Relaxed structures: Pm-3m ZrRh3(100) on F-43m LiAlGe(100)

5 cells of ZrRh3(100) on 4 of LiAlGe(100), with [02-1] along [011]; the film is strained by −4.0% and −4.0% in the plane and +4.2% along its normal. The learned potential PET-MAD placed the film on the substrate, for up to three pairs of terminations. DFT then relaxed up to 6 Å on each side of the interface, with the rest of the substrate held and the rest of the film rigid, and the same atoms of each slab alone.

The interface (32 Al, 32 Ge, 32 Li, 45 Rh and 15 Zr atoms), relaxed in r2SCAN+rVV10:
156
Lattice="8.4164 0 0 0 8.4164 0 0 0 50.4" pbc="T T F"
Li 8.411 0.02 7.679
Li 8.381 4.221 7.675
Ge 1.83 0.006 9.492
Ge 6.584 0.01 9.502
Ge 1.819 4.219 9.482
Ge 6.577 4.224 9.512
Al 8.41 2.119 9.612
Al 8.412 6.325 9.612
Al 4.207 0.006 10.929
Al 4.212 4.215 10.93
Li 2.172 2.12 11.145
Li 2.174 6.316 11.149
Li 6.251 2.111 11.169
Li 6.25 6.331 11.17
Al 0.008 0.006 11.339
Al 0.002 4.212 11.341
Ge 4.205 2.108 12.585
Ge 4.206 6.317 12.586
Ge 0.001 2.107 12.742
Ge 0.002 6.315 12.74
Li 0 0 14.146
Li 4.208 0 14.146
Al 2.104 2.104 14.146
Al 6.312 2.104 14.146
Li 0 4.208 14.146
Li 4.208 4.208 14.146
Al 2.104 6.312 14.146
Al 6.312 6.312 14.146
Ge 2.104 0 15.634
Ge 6.312 0 15.634
Ge 2.104 4.208 15.634
Ge 6.312 4.208 15.634
Al 0 0 17.121
Al 4.208 0 17.121
Li 2.104 2.104 17.121
Li 6.312 2.104 17.121
Al 0 4.208 17.121
Al 4.208 4.208 17.121
Li 2.104 6.312 17.121
Li 6.312 6.312 17.121
Ge 0 2.104 18.609
Ge 4.208 2.104 18.609
Ge 0 6.312 18.609
Ge 4.208 6.312 18.609
Li 0 0 20.097
Li 4.208 0 20.097
Al 2.104 2.104 20.097
Al 6.312 2.104 20.097
Li 0 4.208 20.097
Li 4.208 4.208 20.097
Al 2.104 6.312 20.097
Al 6.312 6.312 20.097
Ge 2.104 0 21.585
Ge 6.312 0 21.585
Ge 2.104 4.208 21.585
Ge 6.312 4.208 21.585
Al 0 0 23.073
Al 4.208 0 23.073
Li 2.104 2.104 23.073
Li 6.312 2.104 23.073
Al 0 4.208 23.073
Al 4.208 4.208 23.073
Li 2.104 6.312 23.073
Li 6.312 6.312 23.073
Ge 0 2.104 24.56
Ge 4.208 2.104 24.56
Ge 0 6.312 24.56
Ge 4.208 6.312 24.56
Li 0 0 26.048
Li 4.208 0 26.048
Al 2.104 2.104 26.048
Al 6.312 2.104 26.048
Li 0 4.208 26.048
Li 4.208 4.208 26.048
Al 2.104 6.312 26.048
Al 6.312 6.312 26.048
Ge 6.326 8.388 27.438
Ge 2.068 0.076 27.563
Ge 2.039 4.139 27.576
Ge 6.377 4.248 27.723
Al 4.263 0.602 28.759
Li 6.909 2.088 28.785
Al 4.134 3.372 28.772
Li 2.257 6.316 28.766
Li 5.43 6.377 28.805
Al 8.339 8.048 28.931
Li 0.479 3.925 29.82
Li 1.976 0.357 30.635
Al 6.147 4.46 30.826
Li 3.52 5.278 30.853
Ge 7.938 1.154 30.983
Al 5.201 1.944 31.021
Ge 1.099 6.219 31.024
Ge 4.366 7.812 30.997
Ge 2.693 2.851 31.081
Al 7.031 7.01 31.085
Rh 7.006 2.843 32.464
Rh 5.267 6.142 32.544
Rh 6.14 0.288 32.58
Rh 4.461 3.668 32.638
Rh 1.9 4.506 32.649
Rh 7.83 5.264 32.551
Rh 2.755 7.035 32.648
Rh 3.568 1.111 32.653
Rh 1.068 1.971 32.654
Rh 0.292 7.883 32.701
Zr 5.303 1.977 34.627
Rh 6.144 4.488 34.65
Zr 6.976 6.997 34.626
Zr 1.925 0.297 34.709
Rh 7.803 1.132 34.67
Rh 2.776 2.824 34.678
Zr 0.245 3.632 34.689
Zr 3.6 5.347 34.664
Rh 1.076 6.162 34.692
Rh 4.461 7.854 34.653
Rh 6.135 0.281 36.7
Rh 3.625 1.122 36.7
Rh 1.086 1.969 36.716
Rh 6.968 2.806 36.716
Rh 4.45 3.655 36.709
Rh 1.926 4.492 36.724
Rh 7.815 5.326 36.713
Rh 5.295 6.174 36.71
Rh 2.768 7.015 36.715
Rh 0.234 7.854 36.71
Zr 1.926 0.282 38.731
Rh 7.816 1.123 38.749
Zr 5.292 1.966 38.731
Rh 2.767 2.806 38.749
Zr 0.243 3.649 38.731
Rh 6.133 4.49 38.749
Zr 3.609 5.332 38.731
Rh 1.083 6.173 38.749
Zr 6.976 7.016 38.731
Rh 4.45 7.856 38.749
Rh 6.134 0.282 40.786
Rh 3.61 1.124 40.786
Rh 1.084 1.965 40.786
Rh 6.977 2.807 40.786
Rh 4.451 3.648 40.786
Rh 1.927 4.49 40.786
Rh 7.817 5.332 40.786
Rh 5.294 6.173 40.786
Rh 2.768 7.015 40.786
Rh 0.244 7.857 40.786
Zr 1.928 0.282 42.763
Rh 7.819 1.124 42.786
Zr 5.295 1.965 42.763
Rh 2.769 2.807 42.786
Zr 0.245 3.648 42.763
Rh 6.136 4.491 42.786
Zr 3.611 5.331 42.763
Rh 1.086 6.174 42.786
Zr 6.978 7.015 42.763
Rh 4.453 7.857 42.786

The strained slab of Pm-3m ZrRh3(100) alone (45 Rh and 15 Zr atoms), relaxed in r2SCAN+rVV10:
60
Lattice="8.4164 0 0 0 8.4164 0 0 0 24" pbc="T T F"
Rh 6.131 0.271 6.936
Rh 3.606 1.113 6.936
Rh 1.081 1.954 6.936
Rh 6.972 2.796 6.936
Rh 4.447 3.637 6.936
Rh 1.923 4.479 6.936
Rh 7.814 5.321 6.936
Rh 5.289 6.162 6.936
Rh 2.764 7.004 6.936
Rh 0.239 7.845 6.936
Zr 1.922 0.271 8.896
Zr 5.289 1.954 8.897
Zr 0.239 3.637 8.897
Zr 3.606 5.321 8.897
Zr 6.972 7.004 8.897
Rh 7.814 1.113 8.95
Rh 2.764 2.796 8.95
Rh 6.13 4.479 8.95
Rh 1.081 6.162 8.95
Rh 4.447 7.846 8.95
Rh 6.13 0.271 10.944
Rh 3.606 1.113 10.944
Rh 1.081 1.954 10.944
Rh 6.972 2.796 10.944
Rh 4.447 3.637 10.944
Rh 1.922 4.479 10.944
Rh 7.814 5.321 10.944
Rh 5.289 6.162 10.944
Rh 2.764 7.004 10.944
Rh 0.239 7.846 10.944
Zr 1.923 0.271 12.973
Rh 7.813 1.112 12.99
Zr 5.289 1.955 12.973
Rh 2.763 2.795 12.99
Zr 0.239 3.638 12.973
Rh 6.13 4.479 12.99
Zr 3.606 5.321 12.973
Rh 1.08 6.162 12.99
Zr 6.973 7.005 12.973
Rh 4.447 7.845 12.99
Rh 6.131 0.271 15.028
Rh 3.607 1.113 15.027
Rh 1.081 1.954 15.028
Rh 6.974 2.796 15.027
Rh 4.448 3.637 15.028
Rh 1.924 4.479 15.027
Rh 7.814 5.321 15.028
Rh 5.29 6.162 15.027
Rh 2.764 7.004 15.028
Rh 0.241 7.846 15.027
Zr 1.925 0.271 17.005
Rh 7.816 1.113 17.027
Zr 5.291 1.954 17.005
Rh 2.766 2.796 17.027
Zr 0.241 3.637 17.005
Rh 6.133 4.48 17.027
Zr 3.608 5.32 17.005
Rh 1.083 6.163 17.027
Zr 6.974 7.004 17.005
Rh 4.45 7.846 17.027

The interface (32 Al, 32 Ge, 32 Li, 45 Rh and 15 Zr atoms), relaxed in r2SCAN+rVV10:
156
Lattice="8.4164 0 0 0 8.4164 0 0 0 50.4" pbc="T T F"
Li 8.411 0.02 7.46
Li 8.381 4.221 7.456
Ge 1.83 0.006 9.272
Ge 6.584 0.01 9.282
Ge 1.819 4.219 9.263
Ge 6.577 4.224 9.292
Al 8.41 2.119 9.392
Al 8.412 6.325 9.393
Al 4.207 0.006 10.71
Al 4.212 4.215 10.71
Li 2.172 2.12 10.926
Li 6.251 2.111 10.95
Li 2.174 6.316 10.929
Li 6.25 6.331 10.95
Al 0.008 0.006 11.119
Al 0.002 4.212 11.121
Ge 4.205 2.108 12.366
Ge 4.206 6.317 12.367
Ge 0.001 2.107 12.523
Ge 0.002 6.315 12.52
Li 0 0 13.926
Li 4.208 0 13.926
Al 2.104 2.104 13.926
Al 6.312 2.104 13.926
Li 0 4.208 13.926
Li 4.208 4.208 13.926
Al 2.104 6.312 13.926
Al 6.312 6.312 13.926
Ge 2.104 0 15.414
Ge 6.312 0 15.414
Ge 2.104 4.208 15.414
Ge 6.312 4.208 15.414
Al 0 0 16.902
Al 4.208 0 16.902
Li 2.104 2.104 16.902
Li 6.312 2.104 16.902
Al 0 4.208 16.902
Al 4.208 4.208 16.902
Li 2.104 6.312 16.902
Li 6.312 6.312 16.902
Ge 0 2.104 18.39
Ge 4.208 2.104 18.39
Ge 0 6.312 18.39
Ge 4.208 6.312 18.39
Li 0 0 19.878
Li 4.208 0 19.878
Al 2.104 2.104 19.878
Al 6.312 2.104 19.878
Li 0 4.208 19.878
Li 4.208 4.208 19.878
Al 2.104 6.312 19.878
Al 6.312 6.312 19.878
Ge 2.104 0 21.365
Ge 6.312 0 21.365
Ge 2.104 4.208 21.365
Ge 6.312 4.208 21.365
Al 0 0 22.853
Al 4.208 0 22.853
Li 2.104 2.104 22.853
Li 6.312 2.104 22.853
Al 0 4.208 22.853
Al 4.208 4.208 22.853
Li 2.104 6.312 22.853
Li 6.312 6.312 22.853
Ge 0 2.104 24.341
Ge 4.208 2.104 24.341
Ge 0 6.312 24.341
Ge 4.208 6.312 24.341
Li 0 0 25.829
Li 4.208 0 25.829
Al 2.104 2.104 25.829
Al 6.312 2.104 25.829
Li 0 4.208 25.829
Li 4.208 4.208 25.829
Al 2.104 6.312 25.829
Al 6.312 6.312 25.829
Ge 2.11 0.014 27.254
Ge 6.327 4.196 27.276
Ge 2.146 4.222 27.424
Ge 6.279 8.406 27.365
Li 6.549 6.291 28.597
Li 6.225 2.079 28.656
Li 1.999 6.373 28.746
Li 2.193 2.069 28.781
Al 0.087 8.398 28.795
Al 4.07 0.037 28.894
Al 8.347 4.14 28.911
Al 4.417 4.312 28.998
Ge 8.396 6.322 30.404
Ge 0.288 1.891 30.488
Ge 4.182 2.131 30.491
Li 2.182 4.163 30.561
Li 6.39 0.142 30.678
Ge 3.525 6.736 30.742
Al 6.546 3.158 30.954
Al 5.882 5.736 31.036
Rh 1.453 6.045 32.471
Rh 2.989 2.599 32.716
Rh 8.019 1.074 32.788
Rh 4.769 7.537 32.796
Zr 2.158 0.138 32.894
Zr 0.489 3.559 32.991
Rh 6.383 4.328 33.04
Zr 5.451 1.713 33.111
Zr 3.857 5.043 33.079
Zr 7.386 6.901 33.09
Rh 3.82 0.897 34.928
Rh 1.342 1.804 34.9
Rh 3.009 6.817 34.886
Rh 0.562 7.715 34.928
Rh 6.404 0.098 34.979
Rh 7.249 2.63 34.983
Rh 4.694 3.44 35.007
Rh 2.17 4.306 34.96
Rh 8.113 5.18 34.965
Rh 5.552 6.01 34.992
Zr 2.189 0.105 37.007
Rh 8.091 0.944 37.01
Zr 5.556 1.775 36.999
Rh 3.019 2.621 37.008
Zr 0.507 3.467 37.008
Rh 6.398 4.311 37.012
Zr 3.865 5.155 37
Rh 1.356 6 37.005
Zr 7.238 6.843 37.001
Rh 4.699 7.676 37.01
Rh 6.395 0.103 39.04
Rh 3.871 0.945 39.04
Rh 1.346 1.786 39.04
Rh 7.237 2.628 39.04
Rh 4.712 3.47 39.04
Rh 2.187 4.311 39.04
Rh 8.079 5.153 39.04
Rh 5.554 5.995 39.04
Rh 3.029 6.836 39.04
Rh 0.504 7.678 39.04
Zr 2.186 0.104 41.067
Rh 8.078 0.945 41.073
Zr 5.553 1.787 41.067
Rh 3.028 2.628 41.073
Zr 0.503 3.47 41.067
Rh 6.394 4.311 41.073
Zr 3.87 5.153 41.067
Rh 1.345 5.995 41.073
Zr 7.236 6.837 41.067
Rh 4.711 7.678 41.073
Rh 6.397 0.103 43.026
Rh 3.874 0.942 43.026
Rh 1.347 1.786 43.026
Rh 7.24 2.625 43.026
Rh 4.714 3.469 43.026
Rh 2.19 4.308 43.026
Rh 8.08 5.153 43.026
Rh 5.557 5.992 43.026
Rh 3.03 6.836 43.026
Rh 0.507 7.675 43.026

The strained slab of Pm-3m ZrRh3(100) alone (45 Rh and 15 Zr atoms), relaxed in r2SCAN+rVV10:
60
Lattice="8.4164 0 0 0 8.4164 0 0 0 24" pbc="T T F"
Rh 8.094 0.949 6.944
Rh 3.044 2.632 6.944
Rh 6.411 4.315 6.944
Rh 1.361 5.999 6.944
Rh 4.728 7.682 6.944
Zr 2.203 0.107 6.991
Zr 5.569 1.79 6.991
Zr 0.519 3.474 6.991
Zr 3.886 5.157 6.991
Zr 7.253 6.84 6.991
Rh 6.411 0.107 8.97
Rh 3.886 0.949 8.97
Rh 1.361 1.79 8.97
Rh 7.253 2.632 8.97
Rh 4.728 3.474 8.97
Rh 2.203 4.315 8.97
Rh 8.094 5.157 8.97
Rh 5.569 5.999 8.97
Rh 3.044 6.84 8.97
Rh 0.519 7.682 8.97
Zr 2.203 0.107 10.993
Rh 8.094 0.949 11.015
Zr 5.569 1.79 10.993
Rh 3.044 2.632 11.015
Zr 0.519 3.474 10.993
Rh 6.411 4.315 11.015
Zr 3.886 5.157 10.993
Rh 1.361 5.999 11.015
Zr 7.252 6.84 10.993
Rh 4.728 7.682 11.015
Rh 6.411 0.107 13.04
Rh 3.886 0.949 13.04
Rh 1.361 1.791 13.04
Rh 7.252 2.632 13.04
Rh 4.727 3.474 13.04
Rh 2.203 4.316 13.04
Rh 8.094 5.157 13.04
Rh 5.569 5.999 13.04
Rh 3.044 6.84 13.04
Rh 0.519 7.682 13.04
Zr 2.201 0.108 15.067
Rh 8.093 0.949 15.073
Zr 5.568 1.791 15.067
Rh 3.043 2.632 15.073
Zr 0.518 3.474 15.067
Rh 6.41 4.316 15.073
Zr 3.885 5.158 15.067
Rh 1.36 5.999 15.073
Zr 7.251 6.841 15.067
Rh 4.726 7.682 15.073
Rh 6.412 0.107 17.026
Rh 3.889 0.946 17.026
Rh 1.362 1.79 17.026
Rh 7.255 2.629 17.026
Rh 4.729 3.474 17.026
Rh 2.206 4.313 17.026
Rh 8.095 5.157 17.026
Rh 5.572 5.996 17.026
Rh 3.046 6.84 17.026
Rh 0.522 7.679 17.026
